Relaxed surfaces of Al2MgTeSe3 (Cm)

Miller indices refer to the conventional cell with roughly a = 8.1 Å, b = 8.1 Å, c = 6.9 Å, beta = 126.0°. A slab's termination, or an adsorbate's site, needn't be the most stable one. Unless it was free, the lattice is the bulk crystal's, which may come from another functional.

A (11-2) slab (16 Al, 8 Mg, 24 Se and 8 Te atoms), relaxed in r2SCAN+rVV10 with the first 20 atoms held:
56
Lattice="10.5288 0 0 -2.6824 10.8132 0 0 0 27.4251" pbc="T T F"
Al 1.187 4.641 11.432
Al -0.154 10.047 11.432
Se 3.491 3.943 11.697
Se 2.15 9.349 11.697
Te 7.094 5.006 12.621
Te 5.752 10.412 12.621
Al -0.273 1.436 13.024
Al -1.614 6.842 13.024
Se 1.893 0.435 13.439
Se 0.552 5.841 13.439
Mg 3.577 2.354 13.713
Mg 2.236 7.761 13.713
Se 5.937 1.572 14.302
Se 4.596 6.979 14.302
Al 7.37 3.452 14.709
Al 6.029 8.858 14.709
Se 9.675 2.754 14.973
Se 8.333 8.16 14.973
Te 2.748 3.817 15.897
Te 1.407 9.223 15.897
Se 4.123 3.933 7.793
Se 2.778 9.209 7.873
Se 7.91 5.263 8.449
Se 6.354 10.757 8.404
Al 5.674 5.368 8.742
Al 6.825 0.094 8.808
Mg 0.341 8.715 8.828
Te 1.216 6.037 9.149
Te 2.242 0.588 9.226
Al 3.989 2.586 9.708
Al 2.931 7.845 9.861
Mg 8.012 3.605 10.341
Mg 6.65 9.137 10.295
Se 6.141 1.718 10.359
Se 5.086 7.06 10.351
Se -1.552 8.17 10.946
Se -0.19 2.741 11
Al 5.863 0.336 16.246
Al 4.551 5.679 16.323
Se 6.68 4.634 16.732
Se 5.349 10.141 16.714
Mg 9.646 1.357 17.227
Mg 8.21 6.66 17.192
Se 1.593 0.532 17.445
Se 0.064 5.674 17.445
Al 1.6 7.385 17.871
Al 3.192 2.253 18.014
Se 5.439 1.32 18.345
Se 3.872 6.869 18.339
Mg 3.456 9.504 18.623
Al -0.901 9.533 18.924
Al 0.455 3.928 19.069
Te 7.576 8.218 19.374
Te 8.881 2.687 19.474
Se 1.173 8.756 19.815
Se 2.587 3.527 19.894

A (001) slab (12 Al, 6 Mg, 18 Se and 6 Te atoms), relaxed in r2SCAN+rVV10 with the first 24 atoms held:
42
Lattice="5.5705 0 0 -0.2155 11.1388 0 0 0 32.3543" pbc="T T F"
Se 5.497 2.583 11.718
Se 2.477 5.546 11.718
Se 5.389 8.153 11.718
Se 2.369 11.115 11.718
Mg 4.039 4.118 13.171
Mg 3.931 9.687 13.171
Te 2.42 2.467 14.672
Te 2.312 8.037 14.672
Se 5.366 5.471 14.885
Se 5.259 11.041 14.885
Al 3.995 1.153 16.298
Al 1.076 4.016 16.298
Al 3.887 6.723 16.298
Al 0.968 9.586 16.298
Se 5.227 2.671 17.729
Se 2.569 5.278 17.729
Se 5.119 8.24 17.729
Se 2.461 10.847 17.729
Mg 1.219 1.243 19.183
Mg 1.111 6.812 19.183
Te 5.063 5.162 20.683
Te 4.955 10.731 20.683
Se 2.546 2.596 20.896
Se 2.439 8.166 20.896
Mg 5.224 2.745 8.245
Te -0.034 5.475 8.585
Te 5.124 11.057 8.564
Se 2.53 8.255 8.806
Se 2.614 2.613 8.863
Al 3.853 6.932 10.227
Al 1.19 9.566 10.221
Al 3.969 1.217 10.342
Al 1.335 4.073 10.324
Al 1.093 3.718 22.262
Al 3.61 6.755 22.273
Al 3.778 1.104 22.405
Al 0.979 9.439 22.4
Se 5.264 2.628 23.827
Se 2.382 5.228 23.759
Se 5.026 7.921 23.804
Se 2.265 10.843 23.812
Mg 5.253 5.317 24.138
